Relaxed structures: Co3CuN

In Co3CuN, every Co atom was replaced by V or Ni. Each began in the structure of Co3CuN, and the atoms and the lattice relaxed within its symmetry.

Co3CuN (Pm-3m), spin-polarized, relaxed in SOGGA11 (VASP):
{"group": "Pm-3m", "cell": {"a": 3.755}, "sites": [["Co", "3c", 0, 0.5, 0.5], ["Cu", "1a", 0, 0, 0], ["N", "1b", 0.5, 0.5, 0.5]]}

Co3CuN (Pm-3m), spin-polarized, relaxed in optB86b-vdW (VASP):
{"group": "Pm-3m", "cell": {"a": 3.708}, "sites": [["Co", "3c", 0, 0.5, 0.5], ["Cu", "1a", 0, 0, 0], ["N", "1b", 0.5, 0.5, 0.5]]}

Co3CuN (Pm-3m), spin-polarized, relaxed in LAK (VASP):
{"group": "Pm-3m", "cell": {"a": 3.799}, "sites": [["Co", "3c", 0, 0.5, 0.5], ["Cu", "1a", 0, 0, 0], ["N", "1b", 0.5, 0.5, 0.5]]}

Co3CuN (Pm-3m), spin-polarized, relaxed in HSE12 (our DFT code):
{"group": "Pm-3m", "cell": {"a": 3.76}, "sites": [["Co", "3c", 0, 0.5, 0.5], ["Cu", "1a", 0, 0, 0], ["N", "1b", 0.5, 0.5, 0.5]]}

Co3CuN (Pm-3m), spin-polarized, relaxed in LDA (CP2K):
{"group": "Pm-3m", "cell": {"a": 3.655}, "sites": [["Co", "3c", 0, 0.5, 0.5], ["Cu", "1a", 0, 0, 0], ["N", "1b", 0.5, 0.5, 0.5]]}

V3CuN (Pm-3m), relaxed in SOGGA11 (VASP):
{"group": "Pm-3m", "cell": {"a": 3.942}, "sites": [["Cu", "1a", 0, 0, 0], ["N", "1b", 0.5, 0.5, 0.5], ["V", "3c", 0, 0.5, 0.5]]}

V3CuN (Pm-3m), relaxed in optB86b-vdW (VASP):
{"group": "Pm-3m", "cell": {"a": 3.882}, "sites": [["Cu", "1a", 0, 0, 0], ["N", "1b", 0.5, 0.5, 0.5], ["V", "3c", 0, 0.5, 0.5]]}

V3CuN (Pm-3m), relaxed in LAK (VASP):
{"group": "Pm-3m", "cell": {"a": 3.922}, "sites": [["Cu", "1a", 0, 0, 0], ["N", "1b", 0.5, 0.5, 0.5], ["V", "3c", 0, 0.5, 0.5]]}

Ni3CuN (Pm-3m), relaxed in r2SCAN (our DFT code):
{"group": "Pm-3m", "cell": {"a": 3.699}, "sites": [["Cu", "1a", 0, 0, 0], ["N", "1b", 0.5, 0.5, 0.5], ["Ni", "3c", 0, 0.5, 0.5]]}

Ni3CuN (Pm-3m), relaxed in PBEsol (our DFT code):
{"group": "Pm-3m", "cell": {"a": 3.684}, "sites": [["Cu", "1a", 0, 0, 0], ["N", "1b", 0.5, 0.5, 0.5], ["Ni", "3c", 0, 0.5, 0.5]]}

Ni3CuN (Pm-3m), relaxed in SOGGA11 (VASP):
{"group": "Pm-3m", "cell": {"a": 3.773}, "sites": [["Cu", "1a", 0, 0, 0], ["N", "1b", 0.5, 0.5, 0.5], ["Ni", "3c", 0, 0.5, 0.5]]}

Ni3CuN (Pm-3m), relaxed in LAK (VASP):
{"group": "Pm-3m", "cell": {"a": 3.77}, "sites": [["Cu", "1a", 0, 0, 0], ["N", "1b", 0.5, 0.5, 0.5], ["Ni", "3c", 0, 0.5, 0.5]]}

Ni3CuN (Pm-3m), relaxed in HSE12 (our DFT code):
{"group": "Pm-3m", "cell": {"a": 3.719}, "sites": [["Cu", "1a", 0, 0, 0], ["N", "1b", 0.5, 0.5, 0.5], ["Ni", "3c", 0, 0.5, 0.5]]}

Ni3CuN (Pm-3m), relaxed in HSE06 (our DFT code):
{"group": "Pm-3m", "cell": {"a": 3.704}, "sites": [["Cu", "1a", 0, 0, 0], ["N", "1b", 0.5, 0.5, 0.5], ["Ni", "3c", 0, 0.5, 0.5]]}

Ni3CuN (Pm-3m), relaxed in LDA (CP2K):
{"group": "Pm-3m", "cell": {"a": 3.651}, "sites": [["Cu", "1a", 0, 0, 0], ["N", "1b", 0.5, 0.5, 0.5], ["Ni", "3c", 0, 0.5, 0.5]]}

V3CuN (Pm-3m), held on the lattice of Co3CuN, relaxed in SOGGA11 (VASP):
{"group": "Pm-3m", "cell": {"a": 3.755}, "sites": [["Cu", "1a", 0, 0, 0], ["N", "1b", 0.5, 0.5, 0.5], ["V", "3c", 0, 0.5, 0.5]]}

V3CuN (Pm-3m), held on the lattice of Co3CuN, relaxed in LAK (VASP):
{"group": "Pm-3m", "cell": {"a": 3.799}, "sites": [["Cu", "1a", 0, 0, 0], ["N", "1b", 0.5, 0.5, 0.5], ["V", "3c", 0, 0.5, 0.5]]}

V3CuN (Pm-3m), held on the lattice of Co3CuN, relaxed in LDA (CP2K):
{"group": "Pm-3m", "cell": {"a": 3.655}, "sites": [["Cu", "1a", 0, 0, 0], ["N", "1b", 0.5, 0.5, 0.5], ["V", "3c", 0, 0.5, 0.5]]}
